Relaxed surfaces of MnNi2 (P4/mmm)

Miller indices refer to the conventional cell with roughly a = 3.6 Å, c = 10.7 Å. A slab's termination, or an adsorbate's site, needn't be the most stable one. Unless it was free, the lattice is the bulk crystal's, which may come from another functional.

A (113) slab with C added as an adsorbate (1 C, 16 Mn and 32 Ni atoms, net moment 40.8 μB), relaxed in RPBE with the first 24 atoms held:
49
Lattice="5.1249 0 0 2.5625 13.2796 0 0 0 20.559" pbc="T T F"
Mn 5.125 2.962 5.836
Mn 2.562 11.796 5.807
Mn 5.125 11.82 5.82
Ni 1.285 0.762 5.948
Ni 3.84 0.762 5.948
Mn 2.562 7.371 5.883
Ni 3.847 9.578 5.928
Ni 6.403 9.578 5.928
Ni 2.562 2.967 5.966
Ni 1.283 5.159 5.976
Ni 3.842 5.159 5.976
Ni 5.125 7.368 5.982
Mn 2.562 1.461 7.994
Ni 5.125 1.477 7.972
Ni 1.27 3.669 7.991
Ni 3.855 3.669 7.991
Ni 2.562 5.892 8.001
Mn 5.125 5.888 8.017
Ni 3.84 8.087 8.008
Ni 6.41 8.087 8.008
Mn 2.562 10.311 7.956
Mn 5.125 10.311 7.957
Ni 3.843 12.526 7.954
Ni 6.407 12.526 7.954
Mn 2.562 13.251 10.037
Ni 1.272 2.194 10.063
Ni 3.853 2.194 10.063
Mn 2.562 4.405 10.067
Ni 5.125 4.375 10.084
Ni 3.854 6.619 10.109
Ni 6.396 6.619 10.109
Mn 2.562 8.819 10.088
Mn 5.125 8.824 10.11
Ni 3.853 11.04 10.072
Ni 6.397 11.04 10.072
Ni 5.125 13.251 10.052
Ni 1.284 0.723 12.075
Ni 3.841 0.723 12.075
Ni 2.562 2.895 12.094
Ni 1.278 5.073 12.12
Ni 3.847 5.073 12.12
Ni 2.562 11.84 12.082
Mn 5.125 2.884 12.223
Mn 2.562 7.17 12.157
Ni 3.849 9.618 12.191
Ni 6.401 9.618 12.191
Mn 5.125 11.833 12.197
Mn 5.125 7.305 12.286
C 2.562 8.706 13.083

A (113) slab with C added as an adsorbate (1 C, 16 Mn and 32 Ni atoms, net moment 40.8 μB), relaxed in RPBE with the first 24 atoms held:
49
Lattice="5.1249 0 0 2.5625 13.2796 0 0 0 20.559" pbc="T T F"
Mn 5.125 2.962 5.836
Mn 2.562 11.796 5.807
Mn 5.125 11.82 5.82
Ni 1.285 0.762 5.948
Ni 3.84 0.762 5.948
Mn 2.562 7.371 5.883
Ni 3.847 9.578 5.928
Ni 6.403 9.578 5.928
Ni 2.562 2.967 5.966
Ni 1.283 5.159 5.976
Ni 3.842 5.159 5.976
Ni 5.125 7.368 5.982
Mn 2.562 1.461 7.994
Ni 5.125 1.477 7.972
Ni 1.27 3.669 7.991
Ni 3.855 3.669 7.991
Ni 2.562 5.892 8.001
Mn 5.125 5.888 8.017
Ni 3.84 8.087 8.008
Ni 6.41 8.087 8.008
Mn 2.562 10.311 7.956
Mn 5.125 10.311 7.957
Ni 3.843 12.526 7.954
Ni 6.407 12.526 7.954
Ni 3.851 11.054 10.046
Ni 6.409 11.051 10.046
Mn 2.561 13.256 10.048
Ni 1.268 2.189 10.053
Ni 3.845 2.193 10.079
Mn 2.561 4.394 10.07
Ni 5.126 4.388 10.084
Ni 1.283 6.613 10.105
Ni 3.843 6.615 10.102
Mn 2.565 8.829 10.096
Mn 5.127 8.829 10.103
Ni 5.122 13.25 10.066
Ni 1.303 0.635 12.149
Ni 3.872 0.672 12.084
Ni 1.275 5.125 12.107
Ni 3.828 5.119 12.106
Ni 6.414 9.549 12.128
Ni 3.843 9.555 12.127
Ni 2.57 11.747 12.068
Ni 2.589 2.919 12.169
Mn 5.064 2.954 12.179
Mn 2.56 7.335 12.238
Mn 5.147 11.737 12.176
Mn 5.121 7.348 12.251
C 1.266 2.145 13.113

A (113) slab (16 Mn and 32 Ni atoms, net moment 42.9 μB), relaxed in RPBE with the first 24 atoms held:
48
Lattice="5.1249 0 0 2.5625 13.2796 0 0 0 20.559" pbc="T T F"
Mn 5.125 2.962 5.836
Mn 2.562 11.796 5.807
Mn 5.125 11.82 5.82
Ni 1.285 0.762 5.948
Ni 3.84 0.762 5.948
Mn 2.562 7.371 5.883
Ni 3.847 9.578 5.928
Ni 6.403 9.578 5.928
Ni 2.562 2.967 5.966
Ni 1.283 5.159 5.976
Ni 3.842 5.159 5.976
Ni 5.125 7.368 5.982
Mn 2.562 1.461 7.994
Ni 5.125 1.477 7.972
Ni 1.27 3.669 7.991
Ni 3.855 3.669 7.991
Ni 2.562 5.892 8.001
Mn 5.125 5.888 8.017
Ni 3.84 8.087 8.008
Ni 6.41 8.087 8.008
Mn 2.562 10.311 7.956
Mn 5.125 10.311 7.957
Ni 3.843 12.526 7.954
Ni 6.407 12.526 7.954
Mn 2.562 13.25 10.04
Ni 1.27 2.191 10.066
Ni 3.855 2.191 10.066
Mn 2.562 4.399 10.064
Ni 5.125 4.384 10.086
Ni 1.281 6.614 10.103
Ni 3.844 6.614 10.103
Mn 2.562 8.828 10.102
Mn 5.125 8.827 10.105
Ni 3.848 11.051 10.05
Ni 6.402 11.051 10.05
Ni 5.125 13.247 10.055
Ni 1.283 0.701 12.079
Ni 3.842 0.701 12.079
Ni 2.562 2.894 12.089
Ni 1.284 5.098 12.108
Ni 3.841 5.098 12.108
Ni 3.841 9.56 12.127
Ni 6.409 9.56 12.127
Ni 2.562 11.769 12.074
Mn 5.125 2.899 12.223
Mn 2.562 7.318 12.236
Mn 5.125 7.343 12.249
Mn 5.125 11.769 12.174
